Relaxed structures from a DFT study of these cases:
- MoCl5 adsorbed on a full inhibitor layer of aniline (bound by aniline + OH* → C6H6N* + H2O; 3.6 per nm²) on wurtzite CoO(0001) with 5.7 bridging OH per nm² (a model of cobalt's native oxide)
- the reaction MoCl5 → MoCl4* + Cl* at a full inhibitor layer of aniline (bound by aniline + OH* → C6H6N* + H2O; 3.6 per nm²) on wurtzite CoO(0001) with 5.7 bridging OH per nm² (a model of cobalt's native oxide)
- the reaction MoCl5 → MoCl5* (between the inhibitors) at a full inhibitor layer of aniline (bound by aniline + OH* → C6H6N* + H2O; 3.6 per nm²) on wurtzite CoO(0001) with 5.7 bridging OH per nm² (a model of cobalt's native oxide)
- the reaction [C6H5N]H* + MoCl5 → [C6H5N]MoCl4* + HCl at a full inhibitor layer of aniline (bound by aniline + OH* → C6H6N* + H2O; 3.6 per nm²) on wurtzite CoO(0001) with 5.7 bridging OH per nm² (a model of cobalt's native oxide)
- MoCl5 adsorbed on a full inhibitor layer of aniline (bound by aniline + OH* → C6H6N* + H2O; 3.6 per nm²), less one molecule per cell, on wurtzite CoO(0001) with 5.7 bridging OH per nm² (a model of cobalt's native oxide)
- the reaction MoCl5 → MoCl4* + Cl* at a full inhibitor layer of aniline (bound by aniline + OH* → C6H6N* + H2O; 3.6 per nm²), less one molecule per cell, on wurtzite CoO(0001) with 5.7 bridging OH per nm² (a model of cobalt's native oxide)
- the reaction [C6H6N]* + MoCl5 → Cl* + [C6H6N]MoCl4 at a full inhibitor layer of aniline (bound by aniline + OH* → C6H6N* + H2O; 3.6 per nm²), less one molecule per cell, on wurtzite CoO(0001) with 5.7 bridging OH per nm² (a model of cobalt's native oxide)

They can include metastable forms and reference structures, such as a clean host or a free molecule. Learned potentials proposed many of the starting structures, and made any amorphous part.

A slab (C24Cl5Co48H36MoN4O52, net moment 1 μB), relaxed in r2SCAN+rVV10 with the first 40 atoms held:
170
Lattice="12.7368 0 0 -6.3684 11.0304 0 0 0 27.5" pbc="T T F"
H 1.754 0.906 6
H 8.122 0.905 6.001
H 0.161 3.662 6
H 6.529 3.664 6.001
H -1.429 6.42 6.001
H 4.937 6.42 6
H -3.023 9.176 6.001
H 3.343 9.177 6.001
O 1.616 0.841 6.953
O 7.983 0.842 6.953
O 4.662 0.851 7.036
O 11.029 0.853 7.035
O 0.023 3.599 6.952
O 3.07 3.609 7.035
O 6.391 3.6 6.953
O 9.437 3.61 7.036
O -1.568 6.356 6.953
O 1.477 6.366 7.035
O 4.799 6.357 6.953
O 7.845 6.368 7.035
O -3.161 9.113 6.953
O -0.115 9.124 7.035
O 3.206 9.114 6.953
O 6.253 9.125 7.036
Co -0.131 1.685 7.573
Co 6.237 1.686 7.574
Co -1.722 4.443 7.574
Co 4.645 4.444 7.574
Co -3.314 7.199 7.574
Co 3.053 7.201 7.574
Co -4.906 9.958 7.574
Co 1.461 9.959 7.574
Co 3.227 1.888 7.74
Co 9.595 1.89 7.74
Co 1.635 4.645 7.739
Co 8.002 4.647 7.74
Co 0.044 7.403 7.741
Co 6.411 7.405 7.739
Co -1.549 10.16 7.74
Co 4.818 10.162 7.739
O 6.333 1.847 9.509
O -0.076 1.858 9.527
O -1.654 4.568 9.549
O -3.114 7.386 9.51
O 3.205 7.404 9.521
O -4.817 10.105 9.544
O 4.649 4.566 9.557
O 7.874 4.6 9.647
O 1.52 10.012 9.554
O 3.135 1.811 9.698
O 9.471 1.855 9.651
O 1.541 4.565 9.682
O -0.055 7.33 9.684
O 6.324 7.33 9.668
O -1.596 10.099 9.703
O 4.776 10.093 9.698
Co 7.893 0.854 10.14
Co 8.013 6.477 10.147
Co 1.473 0.909 10.224
Co 6.269 3.669 10.182
Co 4.719 6.401 10.223
Co 1.604 6.455 10.179
Co 4.777 0.931 10.297
Co 11.076 0.95 10.264
Co -0.087 3.659 10.29
Co 9.476 3.7 10.307
Co -1.636 6.374 10.316
Co -3.236 9.189 10.258
Co 3.141 9.204 10.28
Co 6.382 9.167 10.341
Co 3.1 3.647 10.38
Co -0.043 9.143 10.417
O 7.943 0.721 12.042
O 8.162 6.566 12.048
O 6.305 3.704 12.125
O 1.757 6.573 12.086
O 1.394 0.985 12.161
O 4.88 1.027 12.247
O 10.922 0.965 12.179
O 0.026 3.672 12.235
O 9.271 3.731 12.221
O 4.834 6.35 12.193
O -3.262 9.179 12.198
O -1.52 6.233 12.259
O 6.389 9.046 12.314
O 3.213 9.281 12.278
O 2.996 3.622 12.4
O -0.184 9.048 12.416
Co 4.671 4.517 12.715
Co 3.335 7.421 12.735
Co 3.083 1.712 12.789
Co 6.552 1.884 12.751
Co -1.712 4.391 12.824
Co 7.811 4.808 12.839
Co 1.47 10.002 12.788
Co 4.872 10.2 12.78
Co 1.468 4.777 12.936
Co 6.513 7.168 12.853
Co -3.038 7.38 12.921
Co -1.737 10.181 12.903
Co -0.201 1.838 12.985
Co 9.339 1.859 13.046
Co 0.051 7.129 13.016
Co -4.822 10.178 12.977
O 3.157 0.098 14.027
O 10.951 2.802 14.051
H 5.456 3.622 14.274
N 7.791 2.058 14.399
N 7.015 5.82 14.401
N 1.01 5.98 14.481
H 1.818 6.598 14.57
Cl 6.179 10.996 14.619
N -2.53 7.105 14.726
O 3.845 7.62 14.712
H 2.765 10.828 14.683
H 7.73 6.345 14.908
H -1.869 6.355 14.921
H -4.434 8.91 14.898
C 1.694 10.731 14.866
H 3.082 0.041 14.986
C 7.313 0.894 15.012
H 10.86 2.731 15.011
H 7.621 2.874 14.984
C 5.128 4.381 14.996
H 0.007 3.647 15.215
H 4.334 6.928 15.195
H 1.763 8.615 15.2
C 6.019 5.435 15.3
H 3.936 8.421 15.285
C 1.148 9.503 15.255
H 3.401 3.236 15.574
C 6.094 0.82 15.698
C 4.056 4.062 15.838
C 0.69 5.585 15.807
C -0.124 9.435 15.816
H 5.55 1.735 15.907
C -3.097 7.556 15.897
C -4.099 8.542 15.868
C 0.161 4.318 16.054
H -0.546 8.487 16.12
C -0.795 10.621 16.089
C 5.811 6.116 16.516
O 4.133 9.539 16.519
H -1.736 10.58 16.63
H 6.485 6.922 16.793
H 1.427 7.381 16.758
C 0.964 6.413 16.903
Cl 9.846 1.561 17.04
C 3.85 4.768 17.009
C -4.68 9.03 17.029
H -5.45 9.788 16.966
H -1.967 6.279 17.218
C -2.724 7.056 17.16
C -0.118 3.898 17.349
C 4.753 5.778 17.35
H -0.517 2.905 17.517
H 3.017 4.529 17.656
Mo 3.971 10.436 17.937
C 0.68 5.997 18.197
H 4.621 6.335 18.271
C -3.312 7.542 18.318
C -4.289 8.536 18.27
C 0.131 4.74 18.428
Cl 12.337 0.371 18.63
Cl 1.773 10.393 18.634
H 0.906 6.662 19.023
H -4.752 8.912 19.172
H -3.004 7.134 19.274
H -0.086 4.41 19.436
Cl 4.388 8.787 19.539

A slab (C24Cl5Co48H36MoN4O52, net moment 3 μB), relaxed in r2SCAN+rVV10 with the first 40 atoms held:
170
Lattice="12.7368 0 0 -6.3684 11.0304 0 0 0 27.5" pbc="T T F"
H 1.754 0.906 6
H 8.122 0.905 6.001
H 0.161 3.662 6
H 6.529 3.664 6.001
H -1.429 6.42 6.001
H 4.937 6.42 6
H -3.023 9.176 6.001
H 3.343 9.177 6.001
O 1.616 0.841 6.953
O 7.983 0.842 6.953
O 4.662 0.851 7.036
O 11.029 0.853 7.035
O 0.023 3.599 6.952
O 3.07 3.609 7.035
O 6.391 3.6 6.953
O 9.437 3.61 7.036
O -1.568 6.356 6.953
O 1.477 6.366 7.035
O 4.799 6.357 6.953
O 7.845 6.368 7.035
O -3.161 9.113 6.953
O -0.115 9.124 7.035
O 3.206 9.114 6.953
O 6.253 9.125 7.036
Co -0.131 1.685 7.573
Co 6.237 1.686 7.574
Co -1.722 4.443 7.574
Co 4.645 4.444 7.574
Co -3.314 7.199 7.574
Co 3.053 7.201 7.574
Co -4.906 9.958 7.574
Co 1.461 9.959 7.574
Co 3.227 1.888 7.74
Co 9.595 1.89 7.74
Co 1.635 4.645 7.739
Co 8.002 4.647 7.74
Co 0.044 7.403 7.741
Co 6.411 7.405 7.739
Co -1.549 10.16 7.74
Co 4.818 10.162 7.739
O 6.318 1.845 9.521
O -0.065 1.885 9.513
O -1.649 4.604 9.528
O 4.687 4.562 9.534
O 3.206 7.375 9.491
O -4.774 10.108 9.517
O -3.226 7.286 9.554
O 1.481 10.106 9.551
O 9.539 1.79 9.676
O 3.15 1.871 9.677
O 1.586 4.595 9.674
O 7.878 4.623 9.675
O -0.032 7.373 9.712
O 6.365 7.375 9.695
O -1.587 10.075 9.712
O 4.795 10.129 9.679
Co 1.511 0.937 10.149
Co 3.132 9.222 10.112
Co 7.896 0.914 10.21
Co -0.051 3.702 10.211
Co 6.272 3.679 10.218
Co 9.489 3.668 10.234
Co 4.744 6.396 10.177
Co 1.627 6.46 10.246
Co -3.23 9.133 10.184
Co 4.728 0.922 10.263
Co -1.634 6.407 10.258
Co 6.391 9.232 10.34
Co 11.16 0.938 10.371
Co 3.141 3.691 10.435
Co 7.924 6.44 10.396
Co -0.015 9.184 10.478
O 3.102 9.167 12.018
O 1.47 0.879 12.051
O 9.369 3.625 12.143
O -0.034 3.76 12.143
O 4.845 6.278 12.112
O 1.767 6.478 12.148
O -3.157 8.966 12.128
O 4.631 0.92 12.247
O 7.917 0.975 12.179
O 6.297 3.622 12.173
O -1.571 6.344 12.23
O 11.212 0.9 12.305
O 6.419 9.257 12.3
O 3.076 3.663 12.382
O 7.88 6.417 12.384
Co 6.254 1.764 12.489
O -0.045 9.146 12.523
Co -1.714 4.47 12.743
Co 3.349 7.407 12.695
Co -4.669 10.132 12.703
Co 1.644 10.154 12.831
Co 0.003 1.931 12.895
Co 4.733 4.534 12.898
Co -3.157 7.221 12.889
Co 6.256 7.4 12.891
Co -1.733 10.092 12.915
Co 9.548 1.799 13.033
Co 7.861 4.526 13.001
Co 0.095 7.165 12.973
Co 4.682 10.073 13.017
Co 2.941 1.786 13.081
Co 1.446 4.658 13.11
O 4.705 8.167 14.018
O -3.313 10.89 14.004
O 3.085 10.924 14.009
O 1.417 2.594 14.19
N 0.892 6.063 14.498
H 1.756 6.619 14.467
H 5.268 3.04 14.583
Cl 10.79 3.143 14.608
N -2.814 7.044 14.746
H -4.948 8.596 14.691
N 7.606 4.273 14.892
C 5.185 4.059 14.973
H -2.035 6.445 15.027
H 4.57 8.218 14.975
H -3.333 10.794 14.964
H 3.104 10.786 14.97
H 1.217 2.406 15.114
H 3.046 3.934 15.25
C 6.41 4.665 15.414
H 8.374 4.658 15.44
C 3.949 4.475 15.518
H 1.125 10.043 15.546
C -4.602 8.351 15.695
C -3.465 7.527 15.843
H -1.136 9.065 15.773
C 0.57 6.034 15.888
H 0.039 3.954 15.984
C 0.323 10.621 15.985
H 1.101 8.095 16.144
C -0.95 10.077 16.12
C 3.886 5.516 16.427
C 6.308 5.651 16.422
C 6.976 0.857 16.503
N 8.268 1.406 16.528
H 8.212 2.425 16.505
C 0.191 4.865 16.545
C 0.759 7.196 16.642
Cl 12.017 0.945 16.736
H 6.571 9.451 16.66
H 2.938 5.843 16.831
H 7.221 6.067 16.829
C 7.449 8.83 16.794
C -1.962 10.793 16.754
C 5.083 6.075 16.893
Cl 3.426 9.563 16.851
H -2.93 10.334 16.932
C 5.932 1.599 17.078
C 4.664 1.054 17.203
C -3.042 7.201 17.152
H -2.178 6.557 17.285
H 6.146 2.584 17.478
Mo 9.826 0.9 17.578
H 5.045 6.852 17.649
H 3.884 1.627 17.692
C 0.038 4.861 17.928
C 0.596 7.196 18.018
C -4.853 8.503 18.08
Cl 9.904 3.201 18.181
C -3.733 7.685 18.247
H -0.244 3.94 18.419
H 0.775 8.11 18.573
C 0.237 6.02 18.67
H 7.345 8.877 18.942
H -3.4 7.418 19.243
Cl 9.292 0.273 19.691
H 0.122 6.003 19.747

A slab (C18ClCo48H30N3O52), relaxed in r2SCAN+rVV10 with the first 40 atoms held:
152
Lattice="12.7368 0 0 -6.3684 11.0304 0 0 0 27.5" pbc="T T F"
H 1.754 0.906 6
H 8.122 0.905 6.001
H 0.161 3.662 6
H 6.529 3.664 6.001
H -1.429 6.42 6.001
H 4.937 6.42 6
H -3.023 9.176 6.001
H 3.343 9.177 6.001
O 1.616 0.841 6.953
O 7.983 0.842 6.953
O 4.662 0.851 7.036
O 11.029 0.853 7.035
O 0.023 3.599 6.952
O 3.07 3.609 7.035
O 6.391 3.6 6.953
O 9.437 3.61 7.036
O -1.568 6.356 6.953
O 1.477 6.366 7.035
O 4.799 6.357 6.953
O 7.845 6.368 7.035
O -3.161 9.113 6.953
O -0.115 9.124 7.035
O 3.206 9.114 6.953
O 6.253 9.125 7.036
Co -0.131 1.685 7.573
Co 6.237 1.686 7.574
Co -1.722 4.443 7.574
Co 4.645 4.444 7.574
Co -3.314 7.199 7.574
Co 3.053 7.201 7.574
Co -4.906 9.958 7.574
Co 1.461 9.959 7.574
Co 3.227 1.888 7.74
Co 9.595 1.89 7.74
Co 1.635 4.645 7.739
Co 8.002 4.647 7.74
Co 0.044 7.403 7.741
Co 6.411 7.405 7.739
Co -1.549 10.16 7.74
Co 4.818 10.162 7.739
O -0.034 1.861 9.534
O 6.356 1.872 9.503
O 4.687 4.514 9.538
O -1.654 4.617 9.54
O 3.181 7.357 9.496
O -4.786 10.111 9.525
O 1.481 10.106 9.548
O -3.199 7.336 9.551
O 9.558 1.805 9.682
O 3.107 1.852 9.672
O 1.58 4.567 9.677
O 7.896 4.62 9.674
O -0.049 7.352 9.719
O 6.326 7.37 9.681
O -1.602 10.065 9.695
O 4.754 10.123 9.67
Co 4.722 6.358 10.138
Co 3.113 9.2 10.126
Co 4.733 0.935 10.156
Co 7.914 0.914 10.189
Co -0.068 3.693 10.217
Co 6.294 3.688 10.244
Co 1.599 6.431 10.244
Co 1.515 0.899 10.254
Co 9.503 3.678 10.26
Co -1.658 6.413 10.333
Co 7.944 6.468 10.307
Co -3.247 9.164 10.258
Co 6.371 9.243 10.313
Co 11.173 0.927 10.356
Co 3.131 3.659 10.445
Co -0.03 9.179 10.442
O 3.093 9.136 12.041
O 4.668 0.953 12.092
O 4.8 6.171 12.076
O 1.5 0.863 12.181
O 7.926 0.953 12.172
O 6.363 3.634 12.215
O 9.359 3.615 12.187
O -0.081 3.757 12.158
O 1.731 6.424 12.158
O -3.218 9.112 12.202
O 11.203 0.864 12.3
O -1.629 6.348 12.326
O 7.872 6.496 12.266
O 6.379 9.296 12.252
Co 6.257 1.756 12.395
O 3.061 3.643 12.393
O -0.058 9.158 12.479
Co 3.336 7.331 12.636
Co 6.201 7.391 12.676
Co -1.735 4.464 12.817
Co 1.622 10.13 12.81
Co -0.012 1.922 12.892
Co 4.731 4.446 12.92
Co 0.057 7.197 12.925
Co -1.722 10.179 12.861
Co 9.547 1.77 12.972
Co 7.91 4.654 12.961
Co -3.231 7.321 12.979
Co 4.667 10.05 12.992
Co -4.726 10.141 13.006
Co 1.397 4.666 13.15
Co 2.923 1.834 13.167
O 4.69 8.106 13.953
O 3.441 0.167 14.108
O 3.052 10.864 14.068
O 1.324 2.742 14.195
H 7.226 8.321 14.449
N 0.833 6.227 14.53
H 1.756 6.67 14.511
Cl 10.768 2.902 14.682
H 5.794 3.103 14.651
N 7.553 5.08 14.815
N -3.02 7.634 14.888
H 4.737 7.799 14.867
C 5.376 4.049 14.994
C -4.958 9.04 15.05
H 3.006 10.96 15.022
H 3.332 0.011 15.053
H 1.107 2.685 15.13
H 8.125 5.84 15.182
H 3.412 3.229 15.316
C 6.31 5.095 15.321
H 6.085 10.349 15.286
H -2.18 7.347 15.382
C 4.068 4.073 15.511
C -3.669 8.634 15.518
C -5.643 10.12 15.624
H -1.202 4.952 15.709
C 0.341 6.436 15.827
C 5.836 6.112 16.199
C 3.615 5.123 16.292
C -0.745 5.712 16.328
H 1.76 7.991 16.28
H 6.533 6.883 16.516
C -3.15 9.348 16.629
H 2.6 5.144 16.665
C 4.533 6.12 16.656
C 0.919 7.414 16.657
C -5.068 10.856 16.651
H -2.194 9.043 17.043
H 0.783 0.671 17.087
C -3.833 10.428 17.162
H 4.214 6.912 17.327
C -1.235 5.956 17.605
C 0.43 7.648 17.933
H -2.083 5.38 17.96
H -3.393 10.963 17.997
C -0.656 6.923 18.419
H 0.897 8.406 18.553
H -1.04 7.108 19.414
